Relaxed structures: P-3m1 Ge2Sb2Te5(0001) on P-3m1 CaZn2As2(0001)

1 cell of Ge2Sb2Te5(0001) on 1 of CaZn2As2(0001), with [2-1-10] along [11-20]; the film is strained by −2.6% and −2.6% in the plane and +2.6% along its normal. The learned potential PET-MAD placed the film on the substrate, for up to three pairs of terminations. DFT then relaxed up to 6 Å on each side of the interface, with the rest of the substrate held and the rest of the film rigid, and the same atoms of each slab alone.

The interface (8 As, 4 Ca, 4 Ge, 4 Sb, 10 Te and 8 Zn atoms), relaxed in r2SCAN+rVV10:
38
Lattice="4.1336 0 0 -2.0668 3.5798 0 0 0 76.8" pbc="T T F"
Zn 2.067 1.195 8.014
As -0.003 2.387 8.388
Ca 0.002 0.005 10.328
As 2.067 1.194 12.129
Zn 0 2.386 12.896
Zn 2.067 1.193 14.71
As 0 2.386 15.482
Ca 0 0 17.284
As 2.067 1.193 19.086
Zn 0 2.386 19.859
Zn 2.067 1.193 21.673
As 0 2.386 22.445
Ca 0 0 24.247
As 2.067 1.193 26.049
Zn 0 2.386 26.821
Zn 2.067 1.193 28.636
As 0.001 2.386 29.397
Ca 0 0 31.199
As 2.067 1.194 33.075
Zn 0 2.386 33.587
Te 0.021 2.408 36.448
Sb 0.016 0.025 38.207
Te 2.087 1.212 40.255
Ge 0.014 2.407 41.962
Te 0.014 0.023 43.722
Ge 2.082 1.214 45.483
Te 0.015 2.41 47.184
Sb 0.016 0.022 49.266
Te 2.082 1.217 51.017
Te 0.014 2.41 54.216
Sb 0.015 0.022 55.967
Te 2.081 1.216 58.049
Ge 0.014 2.407 59.75
Te 0.014 0.023 61.511
Ge 2.082 1.214 63.271
Te 0.016 2.412 64.969
Sb 0.021 0.025 67.041
Te 2.084 1.22 68.797

The strained slab of P-3m1 Ge2Sb2Te5(0001) alone (4 Ge, 4 Sb and 10 Te atoms), relaxed in r2SCAN+rVV10:
18
Lattice="4.1336 0 0 -2.0668 3.5798 0 0 0 46.08" pbc="T T F"
Te 0.015 2.413 6.862
Sb 0.015 0.027 8.615
Te 2.079 1.22 10.685
Ge 0.013 2.409 12.383
Te 0.013 0.026 14.144
Ge 2.08 1.216 15.905
Te 0.013 2.412 17.605
Sb 0.015 0.024 19.688
Te 2.08 1.219 21.439
Te 0.013 2.412 24.638
Sb 0.014 0.024 26.389
Te 2.08 1.219 28.471
Ge 0.013 2.409 30.172
Te 0.013 0.026 31.932
Ge 2.08 1.216 33.693
Te 0.015 2.414 35.391
Sb 0.02 0.028 37.463
Te 2.083 1.222 39.218
